Relaxed structures from a DFT study of F on O's site in amorphous In-Ga-Zn oxide (In:Ga:Zn = 2:1:2)

They can include metastable forms and reference structures, such as a clean host or a free molecule. Learned potentials proposed many of the starting structures, and made any amorphous part.

A periodic cell (FGa14In28O90Zn28, charge +1), relaxed in r2SCAN:
161
Lattice="12.7584 0 0 0 12.7584 0 0 0 12.7584" pbc="T T T"
O 3.67 1.744 0.077
O 3.158 8.354 0.123
Zn 11.237 2.95 0.243
Zn 4.545 6.88 0.208
Zn 4.399 10.08 0.153
In 0.603 5.648 0.325
In 8.358 5.386 0.43
O 9.024 0.425 0.528
Ga 0.559 11.856 0.464
Zn 10.184 10.6 0.601
In 5.778 2.645 0.655
O 10.808 8.591 0.711
O 9.562 3.793 1.042
O 6.089 10.966 1.134
In 7.307 9.142 1.203
O 1.584 2.803 1.435
O 11.678 11.697 1.361
O 8.209 7.147 1.548
Zn 12.617 8.946 1.455
O 1.829 12.596 1.608
O 0.925 7.221 1.7
O 11.342 1.936 1.998
O 4.129 6.485 1.973
In 9.024 1.871 2.093
O 4.46 3.392 2.056
O 12.357 4.829 2.084
O 3.643 10.147 2.067
In 3.158 1.649 2.244
O 6.988 1.907 2.189
In 2.765 8.141 2.264
O 9.019 9.971 2.283
Ga 11.369 0.2 2.625
Zn 0.154 3.042 2.646
In 9.898 8.012 2.611
Zn 10.47 4.423 2.657
Ga 2.269 11.229 2.708
Ga 4.76 5.018 2.848
O 1.032 9.894 2.775
O 6.594 5.19 3.142
In 5.329 10.845 3.1
O 4.379 0.138 3.219
Zn 12.53 6.57 3.249
O 6.283 8.748 3.161
Zn 7.154 6.984 3.321
O 11.726 8.471 3.429
Zn 8.61 11.412 3.369
O 9.706 0.254 3.507
O 10.523 6.065 3.575
Zn 6.098 1.062 3.653
O 9.31 3.214 3.837
O 6.899 11.985 3.996
O 12.53 12.439 3.974
Zn 7.485 3.95 4.34
O 3.112 8.082 4.314
In 12.325 10.255 4.314
O 3.05 2.074 4.384
O 8.703 7.674 4.441
O 3.959 5.008 4.511
O 2.446 11.508 4.512
O 12.466 2.688 4.597
O 0.717 6.191 4.906
Ga 3.211 0.344 5.044
O 6.277 2.474 5.042
Zn 2.742 6.349 5.016
O 4.898 10.218 5.119
O 10.369 10.653 5.102
Ga 0.131 0.954 5.246
Zn 5.976 8.563 5.169
Ga 9.741 6.209 5.255
Zn 0.294 4.388 5.463
Zn 9.158 9.246 5.465
In 2.912 9.734 5.52
Zn 9.821 12.452 5.543
In 10.362 2.892 5.615
In 4.307 3.3 5.584
O 8.236 5.239 5.688
O 0.778 9.505 5.899
In 6.33 11.51 6.038
O 11.129 4.805 6.131
O 7.406 9.661 6.072
O 4.653 0.127 6.222
O 1.631 0.637 6.204
F 10.691 7.589 6.23
O 11.274 0.871 6.285
Zn 0.392 7.516 6.268
O 8.105 12.732 6.44
Zn 7.31 1.919 6.598
O 1.827 3.866 6.563
O 2.386 6.805 6.946
O 5.64 7.569 6.959
O 8.947 2.751 7.083
O 5.617 4.297 7.083
In 7.024 5.865 7.253
Zn 1.767 2.093 7.492
O 3.784 2.402 7.618
O 3.081 9.725 7.685
Ga 2 5.187 7.812
Ga 4.664 0.776 7.938
O 8.458 7.436 7.886
Zn 11.413 4.947 8.037
In 0.88 9.949 7.974
Ga 11.684 0.408 8.116
O 12.633 8.063 8.069
In 7.083 9.064 8.102
In 3.809 7.689 8.221
O 6.064 11.098 8.17
O 6.45 1.202 8.304
Zn 10.677 8.101 8.415
O 0.221 1.643 8.535
O 12.266 11.462 8.471
In 8.131 12.252 8.488
Ga 4.7 3.763 8.57
O 8.789 10.284 8.579
O 0.484 5.176 8.805
Zn 9.474 2.595 8.897
O 3.516 5.137 8.89
O 10.042 0.567 8.954
O 3.662 0.027 9.248
O 10.503 6.274 9.192
O 7.372 5.409 9.336
In 4.235 10.754 9.34
O 11.036 3.602 9.396
O 5.182 8.803 9.476
Zn 0.453 6.939 9.6
Ga 8.699 6.648 9.689
O 2.456 7.402 9.914
O 1.386 10.058 9.961
O 5.338 3.24 10.172
O 10.857 8.936 10.22
In 12.729 2.684 10.344
In 6.762 1.693 10.354
O 7.759 8.193 10.361
O 8.634 2.451 10.616
In 9.119 10.042 10.589
In 12.408 11.018 10.605
O 7.864 12.411 10.569
Zn 3.169 5.762 10.726
Zn 6.311 4.812 10.813
Zn 10.772 4.964 10.776
O 1.955 2.384 10.897
Ga 6.019 7.972 10.911
In 9.77 0.678 11.248
O 5.086 6.362 11.155
In 2.926 0.378 11.269
O 3.915 11.173 11.396
O 10.574 11.435 11.422
O 0.139 7.158 11.545
In 1.715 8.717 11.505
O 9.451 6.183 11.563
O 0.919 12.52 11.556
O 11.515 1.637 11.663
Zn 10.977 7.74 11.755
O 12.221 4.294 11.916
O 6.104 1.039 12.167
O 2.477 4.949 12.314
Ga 2.399 3.107 12.535
O 8.337 10.285 12.473
O 6.658 4.396 12.65
O 5.801 8.517 12.636
O 0.478 10.052 12.633
In 7.276 12.179 12.7

A periodic cell (FGa14In28O90Zn28, charge +1), relaxed in HSE06:
161
Lattice="12.7584 0 0 0 12.7584 0 0 0 12.7584" pbc="T T T"
O 3.673 1.73 0.069
O 3.144 8.374 0.134
Zn 11.228 2.941 0.237
Zn 4.545 6.922 0.226
Zn 4.393 10.097 0.155
In 0.6 5.64 0.324
In 8.379 5.387 0.412
O 9.012 0.44 0.521
Ga 0.568 11.847 0.48
Zn 10.19 10.59 0.59
In 5.812 2.659 0.666
O 10.808 8.588 0.714
O 9.56 3.797 1.047
O 6.096 10.981 1.133
In 7.306 9.156 1.192
O 11.674 11.711 1.347
O 1.608 2.78 1.451
O 8.214 7.149 1.52
Zn 12.619 8.941 1.464
O 1.83 12.585 1.621
O 0.93 7.216 1.699
O 11.338 1.932 1.998
O 4.467 3.399 2.026
O 4.116 6.491 1.982
In 9.03 1.876 2.092
O 12.369 4.823 2.082
O 3.642 10.147 2.079
In 3.188 1.644 2.237
O 7.004 1.923 2.202
In 2.758 8.144 2.272
O 9.007 9.965 2.272
Ga 11.363 0.196 2.621
Zn 0.162 3.032 2.636
In 9.893 8.018 2.602
Zn 10.481 4.421 2.656
Ga 2.27 11.226 2.722
Ga 4.748 5.017 2.844
O 1.023 9.905 2.791
O 6.282 8.754 3.149
In 5.329 10.848 3.094
O 4.392 0.138 3.202
O 6.572 5.195 3.16
Zn 12.532 6.571 3.253
Zn 7.154 6.987 3.28
O 11.716 8.476 3.421
Zn 8.605 11.415 3.352
O 9.702 0.252 3.498
O 10.518 6.071 3.564
Zn 6.109 1.06 3.656
O 9.318 3.216 3.838
O 6.895 11.974 3.999
O 12.511 12.428 3.976
Zn 7.49 3.962 4.348
O 3.081 8.1 4.32
In 12.317 10.244 4.32
O 3.108 2.074 4.38
O 8.698 7.673 4.414
O 3.944 4.989 4.502
O 2.466 11.519 4.516
O 12.465 2.68 4.594
O 0.726 6.194 4.911
Ga 3.225 0.353 5.047
Zn 2.756 6.354 5.019
O 6.295 2.473 5.055
O 4.894 10.225 5.112
O 10.364 10.642 5.091
Ga 0.123 0.947 5.236
Ga 9.725 6.21 5.236
Zn 5.977 8.581 5.166
Zn 0.293 4.389 5.467
Zn 9.151 9.231 5.467
In 2.913 9.752 5.524
Zn 9.828 12.442 5.546
In 10.373 2.894 5.601
In 4.342 3.303 5.58
O 8.227 5.257 5.705
O 0.785 9.53 5.906
In 6.329 11.504 6.035
O 11.128 4.793 6.118
O 7.401 9.662 6.078
O 4.661 0.118 6.226
O 1.633 0.657 6.177
F 10.64 7.582 6.24
O 11.281 0.864 6.285
Zn 0.439 7.529 6.271
O 8.105 12.704 6.453
Zn 7.335 1.891 6.603
O 1.805 3.87 6.584
O 2.41 6.806 6.958
O 5.621 7.581 6.967
O 8.976 2.726 7.064
O 5.593 4.332 7.081
In 7.008 5.881 7.263
Zn 1.765 2.093 7.481
O 3.8 2.4 7.599
O 3.069 9.744 7.694
Ga 2.003 5.191 7.819
Ga 4.675 0.78 7.935
O 8.409 7.445 7.904
Zn 11.417 4.942 8.028
In 0.871 9.957 7.98
Ga 11.688 0.407 8.114
O 12.637 8.077 8.057
In 7.065 9.071 8.098
In 3.801 7.725 8.225
O 6.052 11.096 8.16
O 6.457 1.195 8.313
Zn 10.69 8.068 8.425
O 0.232 1.623 8.549
O 12.284 11.472 8.483
In 8.124 12.248 8.5
Ga 4.694 3.762 8.562
O 8.743 10.287 8.611
O 0.476 5.224 8.78
O 10.044 0.547 8.947
Zn 9.504 2.578 8.885
O 3.49 5.098 8.915
O 10.463 6.246 9.169
O 3.682 0.035 9.253
O 7.352 5.417 9.337
In 4.26 10.772 9.341
O 11.068 3.584 9.384
O 5.186 8.813 9.479
Zn 0.479 6.967 9.595
Ga 8.68 6.646 9.692
O 2.474 7.413 9.922
O 1.325 10.014 9.973
O 5.355 3.236 10.15
O 10.808 8.89 10.22
In 6.773 1.703 10.354
In 12.723 2.649 10.357
O 7.755 8.172 10.4
O 8.645 2.434 10.594
In 9.112 10.015 10.596
In 12.42 11.055 10.614
O 7.85 12.43 10.569
Zn 3.171 5.762 10.736
Zn 6.291 4.817 10.816
Zn 10.788 4.954 10.752
O 1.936 2.367 10.919
Ga 6.012 7.974 10.915
In 9.758 0.665 11.242
O 5.08 6.372 11.178
In 2.928 0.381 11.267
O 3.91 11.182 11.382
O 10.572 11.421 11.396
In 1.699 8.712 11.523
O 9.466 6.163 11.558
O 0.145 7.151 11.551
O 0.935 12.508 11.571
O 11.495 1.623 11.656
Zn 10.973 7.724 11.763
O 12.219 4.284 11.92
O 6.133 1.07 12.175
O 2.455 4.934 12.316
Ga 2.401 3.094 12.547
O 8.332 10.302 12.466
O 6.689 4.393 12.644
O 5.796 8.54 12.633
O 0.482 10.052 12.647
In 7.275 12.191 12.695

A periodic cell (FGa14In28O90Zn28, charge -1), relaxed in r2SCAN:
161
Lattice="12.7584 0 0 0 12.7584 0 0 0 12.7584" pbc="T T T"
O 3.755 1.916 0.124
O 3.097 8.401 0.148
Zn 11.224 2.812 0.197
Zn 4.355 10.151 0.2
In 0.236 5.706 0.305
Zn 4.516 6.945 0.287
O 9.118 0.353 0.507
In 8.573 5.461 0.475
Ga 0.648 12.033 0.509
O 10.872 8.966 0.638
Zn 10.122 10.831 0.591
In 5.862 2.771 0.696
O 10.675 6.296 0.855
O 9.582 3.647 0.999
Zn 12.674 9.107 1.248
In 7.305 9.233 1.213
O 6.064 11.043 1.163
O 11.747 11.788 1.311
O 1.63 2.704 1.47
O 8.148 7.263 1.53
O 0.774 7.295 1.72
O 1.877 12.634 1.735
O 11.402 1.861 1.991
O 4.059 6.506 2.03
O 7.035 1.769 2.118
In 9.084 1.866 2.114
O 3.601 10.168 2.118
O 4.558 3.436 2.163
O 12.554 4.692 2.175
In 3.257 1.687 2.294
In 2.679 8.156 2.281
O 9.018 9.991 2.272
Zn 10.582 4.661 2.365
In 10.056 7.955 2.382
Ga 11.39 0.152 2.694
Zn 0.195 2.891 2.68
O 0.978 9.786 2.774
Ga 2.172 11.184 2.772
Ga 4.782 5.09 2.926
In 5.314 10.863 3.135
O 6.597 5.287 3.245
Zn 12.706 6.38 3.234
O 6.253 8.801 3.228
O 4.429 0.173 3.296
Zn 7.214 7.081 3.326
Zn 8.69 11.33 3.534
O 9.72 0.289 3.557
O 10.755 6.159 3.598
Zn 6.195 1.042 3.672
O 9.339 3.325 3.76
O 6.921 11.951 4.048
O 12.502 12.288 4.029
In 12.051 9.977 4.246
O 3.091 8.094 4.338
O 3.085 2.105 4.431
Zn 7.549 4.014 4.359
O 8.831 7.65 4.352
O 2.429 11.536 4.536
O 12.519 2.566 4.621
O 3.967 5.032 4.579
O 0.757 6.16 4.95
O 6.335 2.507 5.015
Ga 3.257 0.355 5.052
Zn 2.757 6.37 5.079
O 10.085 10.684 5.095
Ga 9.833 6.188 5.2
Zn 5.825 8.57 5.204
O 4.809 10.261 5.154
Ga 0.162 0.811 5.27
Zn 0.354 4.31 5.447
In 10.416 2.859 5.471
Zn 8.994 9.178 5.462
In 2.812 9.749 5.531
In 4.373 3.305 5.61
O 8.314 5.283 5.713
Zn 9.779 12.495 5.656
O 0.673 9.464 5.909
O 11.204 4.731 6.052
O 7.282 9.622 6.126
In 6.282 11.5 6.074
O 1.681 0.618 6.23
F 10.843 7.511 6.17
O 4.684 0.195 6.259
O 11.316 0.813 6.321
Zn 0.364 7.489 6.33
O 8.036 12.738 6.493
Zn 7.323 1.917 6.584
O 1.829 3.843 6.623
O 9.014 2.695 6.96
O 2.323 6.8 6.994
O 5.585 7.591 7.019
O 5.664 4.335 7.071
In 7.056 5.947 7.232
Zn 1.823 2.062 7.522
O 3.841 2.462 7.671
O 3.007 9.717 7.662
O 8.516 7.552 7.831
Ga 2.001 5.167 7.867
Ga 4.709 0.825 7.986
Zn 11.459 4.804 7.963
In 0.831 9.907 8.001
Ga 11.713 0.411 8.14
O 12.546 8.061 8.171
In 7.028 9.105 8.184
O 5.978 11.131 8.225
In 3.748 7.69 8.26
Zn 10.583 7.863 8.312
O 6.483 1.281 8.351
O 12.296 11.463 8.53
In 8.038 12.268 8.542
O 0.345 1.513 8.628
Ga 4.774 3.856 8.595
O 8.74 10.345 8.629
Zn 9.523 2.51 8.77
O 10.043 0.525 8.922
O 0.483 5.127 8.851
O 3.534 5.188 8.926
O 10.386 6.005 9.003
O 3.646 0.106 9.265
O 11.132 3.415 9.277
O 7.226 5.632 9.293
In 4.056 10.793 9.389
O 4.944 8.862 9.565
Ga 8.695 6.783 9.702
Zn 0.319 6.861 9.672
O 2.349 7.38 9.921
O 1.56 10.192 9.943
O 5.429 3.366 10.201
O 7.515 8.301 10.251
O 10.22 8.27 10.277
In 6.867 1.851 10.386
In 0.05 2.693 10.358
O 8.782 2.532 10.559
Zn 10.506 4.715 10.629
In 9.143 9.977 10.605
In 12.67 11.351 10.642
O 7.862 12.561 10.6
Zn 3.093 5.769 10.795
O 2.05 2.518 10.926
Zn 6.402 4.962 10.888
Ga 5.859 8.033 10.946
In 9.811 0.631 11.188
O 4.994 6.39 11.24
In 3.133 0.558 11.321
O 9.145 5.906 11.322
O 10.685 11.354 11.266
In 1.702 8.731 11.46
O 3.998 11.322 11.463
O 11.602 1.506 11.614
O 0.058 7.282 11.557
O 1.113 12.743 11.645
O 12.078 4.227 11.831
Zn 10.805 7.538 12.002
O 6.13 1.166 12.163
O 2.265 5.048 12.371
O 8.3 10.387 12.434
Ga 2.379 3.22 12.613
O 0.649 10.248 12.565
O 6.767 4.498 12.717
O 5.744 8.588 12.687
In 7.251 12.278 12.733

A periodic cell (FGa14In28O90Zn28, charge -1), relaxed in HSE06:
161
Lattice="12.7584 0 0 0 12.7584 0 0 0 12.7584" pbc="T T T"
O 3.749 1.867 0.105
Zn 11.207 2.818 0.197
O 3.089 8.416 0.159
Zn 4.354 10.166 0.199
In 0.304 5.688 0.301
Zn 4.521 6.984 0.299
O 9.097 0.384 0.503
In 8.57 5.467 0.463
Ga 0.639 11.999 0.508
Zn 10.129 10.798 0.596
In 5.895 2.776 0.709
O 10.88 8.945 0.665
O 10.625 6.298 0.881
O 9.573 3.658 1.011
In 7.298 9.241 1.209
O 6.077 11.054 1.164
Zn 12.687 9.084 1.269
O 11.733 11.794 1.301
O 1.655 2.692 1.487
O 8.12 7.268 1.507
O 0.8 7.279 1.719
O 1.877 12.609 1.713
O 11.399 1.864 1.989
O 4.056 6.52 2.036
In 9.091 1.883 2.125
O 4.541 3.45 2.106
O 3.622 10.176 2.122
O 7.048 1.828 2.162
O 12.575 4.7 2.154
In 3.279 1.678 2.281
Zn 10.605 4.699 2.327
In 2.686 8.172 2.296
O 8.999 9.98 2.262
In 10.033 7.945 2.381
Ga 11.386 0.153 2.686
Zn 0.193 2.892 2.668
O 1.018 9.775 2.774
Ga 2.187 11.185 2.771
Ga 4.761 5.085 2.913
In 5.323 10.865 3.137
Zn 12.709 6.382 3.234
O 6.247 8.806 3.232
O 4.438 0.174 3.277
O 6.566 5.285 3.265
Zn 7.196 7.077 3.294
O 9.717 0.295 3.539
Zn 8.698 11.334 3.523
O 10.762 6.157 3.607
Zn 6.2 1.042 3.681
O 9.331 3.316 3.78
O 12.497 12.295 4.014
O 6.919 11.947 4.054
In 12.032 9.919 4.222
O 8.824 7.637 4.322
O 3.139 2.104 4.424
Zn 7.547 4.018 4.364
O 3.095 8.114 4.353
O 2.448 11.546 4.531
O 12.512 2.572 4.62
O 3.942 5.014 4.561
O 6.337 2.503 5.042
O 0.765 6.169 4.954
Ga 3.268 0.363 5.052
Zn 2.767 6.382 5.083
O 10.059 10.691 5.072
Ga 9.822 6.188 5.193
Zn 5.814 8.588 5.215
O 4.808 10.275 5.158
Ga 0.149 0.812 5.252
Zn 8.983 9.174 5.422
In 10.421 2.872 5.468
Zn 0.348 4.32 5.456
In 2.811 9.771 5.536
In 4.394 3.316 5.604
O 8.304 5.301 5.727
Zn 9.784 12.492 5.654
O 0.688 9.48 5.915
O 11.203 4.726 6.062
O 7.285 9.62 6.127
In 6.29 11.494 6.076
O 1.677 0.642 6.198
F 10.809 7.508 6.177
O 4.684 0.173 6.266
O 11.319 0.809 6.317
Zn 0.376 7.505 6.326
O 8.037 12.72 6.509
Zn 7.344 1.901 6.596
O 1.816 3.86 6.634
O 9.038 2.676 6.958
O 2.351 6.81 7.004
O 5.584 7.602 7.04
O 5.643 4.368 7.069
In 7.05 5.956 7.245
Zn 1.806 2.076 7.498
O 3.849 2.467 7.648
O 3.002 9.751 7.678
O 8.507 7.548 7.846
Ga 2.006 5.181 7.871
Ga 4.707 0.84 7.974
Zn 11.46 4.817 7.974
In 0.817 9.92 7.994
Ga 11.715 0.414 8.134
O 12.542 8.076 8.157
In 7.052 9.099 8.177
O 6.003 11.107 8.222
In 3.736 7.734 8.263
Zn 10.584 7.867 8.329
O 6.48 1.266 8.355
O 12.305 11.477 8.528
In 8.057 12.261 8.548
O 0.331 1.531 8.618
Ga 4.769 3.855 8.586
O 8.74 10.343 8.649
Zn 9.543 2.508 8.778
O 0.48 5.172 8.827
O 10.049 0.517 8.923
O 3.516 5.153 8.943
O 10.38 6.016 9.01
O 3.676 0.105 9.269
O 11.139 3.43 9.296
O 7.226 5.631 9.293
In 4.133 10.815 9.374
O 4.935 8.868 9.575
Ga 8.69 6.776 9.707
Zn 0.344 6.894 9.661
O 2.369 7.382 9.933
O 1.452 10.124 9.954
O 5.446 3.357 10.178
O 7.508 8.299 10.247
O 10.219 8.274 10.296
In 6.853 1.83 10.386
In 0.028 2.664 10.372
O 8.76 2.492 10.543
Zn 10.553 4.756 10.637
In 9.133 9.964 10.614
In 12.63 11.311 10.643
O 7.846 12.547 10.595
Zn 3.114 5.766 10.797
O 2.011 2.478 10.948
Zn 6.394 4.952 10.886
Ga 5.858 8.035 10.943
In 9.791 0.627 11.191
In 3.08 0.528 11.312
O 9.149 5.906 11.322
O 5.006 6.398 11.257
O 10.662 11.35 11.263
O 3.966 11.31 11.438
In 1.698 8.723 11.474
O 11.567 1.513 11.612
O 0.074 7.257 11.569
O 1.076 12.699 11.632
O 12.094 4.23 11.849
Zn 10.824 7.535 12.019
O 6.175 1.184 12.19
O 2.286 5.01 12.365
O 8.299 10.386 12.433
Ga 2.392 3.184 12.618
O 0.636 10.224 12.577
O 6.782 4.493 12.715
O 5.743 8.612 12.674
In 7.264 12.275 12.733

A periodic cell (Ga14In28O91Zn28), relaxed in r2SCAN:
161
Lattice="12.7584 0 0 0 12.7584 0 0 0 12.7584" pbc="T T T"
O 3.716 1.829 0.136
O 3.143 8.308 0.146
Zn 11.171 2.813 0.16
Zn 4.327 10.09 0.166
In 0.354 5.669 0.252
Zn 4.621 6.872 0.253
In 8.441 5.395 0.425
O 9.116 0.348 0.492
Ga 0.656 11.984 0.516
In 5.789 2.649 0.642
Zn 10.135 10.787 0.607
O 10.472 6.282 0.779
O 10.918 8.919 0.779
O 9.527 3.642 0.996
O 5.993 11.021 1.141
In 7.246 9.233 1.186
Zn 12.724 9.073 1.336
O 11.733 11.8 1.302
O 7.952 7.207 1.439
O 1.608 2.685 1.464
O 0.834 7.298 1.752
O 1.854 12.57 1.782
O 6.986 1.577 2.01
O 11.361 1.922 1.973
O 4.13 6.404 1.977
In 9.026 1.868 2.1
O 12.537 4.736 2.08
O 3.483 10.095 2.136
O 4.575 3.297 2.206
In 3.196 1.613 2.307
Zn 10.565 4.734 2.264
In 9.853 7.833 2.272
In 2.798 8.02 2.255
O 9.002 9.942 2.259
Ga 11.37 0.215 2.625
Zn 0.165 2.941 2.646
Ga 2.091 11.105 2.821
Ga 4.757 4.976 2.917
O 0.67 9.894 2.976
In 5.249 10.829 3.119
Zn 12.75 6.336 3.225
O 6.179 8.787 3.161
O 4.369 0.093 3.328
O 6.547 5.243 3.289
Zn 7.116 7.045 3.281
O 9.706 0.234 3.503
O 10.783 6.224 3.541
Zn 8.633 11.308 3.456
Zn 6.14 1.019 3.638
O 9.279 3.277 3.758
O 6.897 11.925 4.003
O 12.562 12.563 3.994
O 8.781 7.695 4.192
O 3.039 8.068 4.309
O 3.033 2.036 4.432
Zn 7.542 4.018 4.394
O 3.841 4.967 4.514
O 12.5 2.726 4.594
In 12.338 10.543 4.61
O 2.352 11.441 4.604
O 6.311 2.463 4.986
O 0.728 6.227 4.971
O 10.325 10.683 5.029
Ga 3.222 0.288 5.07
Zn 2.735 6.365 5.12
Ga 9.868 6.35 5.191
Zn 6 8.595 5.175
O 4.859 10.214 5.161
Ga 0.189 1.055 5.29
In 10.368 2.99 5.492
Zn 0.364 4.388 5.511
Zn 9.817 12.53 5.538
In 4.329 3.278 5.576
Zn 9.268 9.089 5.555
In 2.889 9.663 5.589
O 8.38 5.332 5.654
O 0.703 9.466 5.977
O 7.483 9.645 6.041
In 6.344 11.476 6.039
O 11.233 4.797 6.094
O 10.747 7.749 6.101
O 4.673 0.117 6.25
O 1.661 0.635 6.246
Zn 12.754 7.527 6.24
O 11.324 0.876 6.289
O 8.113 12.705 6.439
Zn 7.334 1.871 6.535
O 1.842 3.849 6.641
O 8.975 2.721 6.968
O 5.646 4.35 6.977
O 2.389 6.789 7.008
O 5.652 7.633 6.953
In 7.07 5.941 7.159
Zn 1.861 2.07 7.564
O 3.871 2.454 7.646
O 3.021 9.697 7.708
O 8.509 7.508 7.826
Ga 4.727 0.818 7.946
Ga 2.018 5.183 7.886
Zn 11.48 4.812 8.006
Ga 11.744 0.413 8.096
In 7.098 9.083 8.114
In 0.85 9.818 8.071
Zn 10.548 7.787 8.175
O 12.542 8.008 8.202
O 6.061 11.057 8.173
O 6.519 1.202 8.286
In 3.794 7.64 8.267
Ga 4.831 3.873 8.543
O 12.342 11.465 8.476
In 8.135 12.222 8.499
O 0.355 1.523 8.621
O 8.829 10.298 8.608
Zn 9.517 2.483 8.764
O 10.081 0.504 8.9
O 0.516 5.084 8.902
O 3.575 5.177 8.922
O 10.373 5.989 9.036
O 3.709 0.07 9.247
O 7.122 5.67 9.208
O 11.113 3.4 9.277
In 4.173 10.771 9.346
O 4.965 8.821 9.536
Ga 8.669 6.749 9.687
Zn 0.333 6.843 9.689
O 2.365 7.358 9.948
O 1.46 10.141 10.01
O 5.482 3.315 10.128
O 7.534 8.303 10.225
In 6.863 1.758 10.332
In 0.041 2.707 10.345
O 10.186 8.177 10.355
O 8.766 2.459 10.55
Zn 10.443 4.682 10.637
In 9.133 9.922 10.606
In 12.642 11.378 10.605
O 7.889 12.486 10.566
Zn 6.485 4.892 10.844
Zn 3.15 5.748 10.79
O 2.043 2.46 10.912
Ga 5.886 7.988 10.899
In 9.815 0.591 11.18
O 8.875 5.65 11.214
O 5.054 6.34 11.21
In 3.141 0.492 11.292
O 10.694 11.299 11.285
O 3.965 11.244 11.419
In 1.724 8.711 11.497
O 11.598 1.497 11.598
O 0.081 7.256 11.599
O 1.115 12.695 11.655
O 12.052 4.237 11.825
Zn 10.864 7.57 12.044
O 6.045 1.056 12.068
O 2.312 4.983 12.353
O 8.313 10.373 12.453
Ga 2.368 3.146 12.595
O 5.735 8.58 12.627
O 6.647 4.405 12.72
O 0.734 10.189 12.698
In 7.245 12.266 12.743
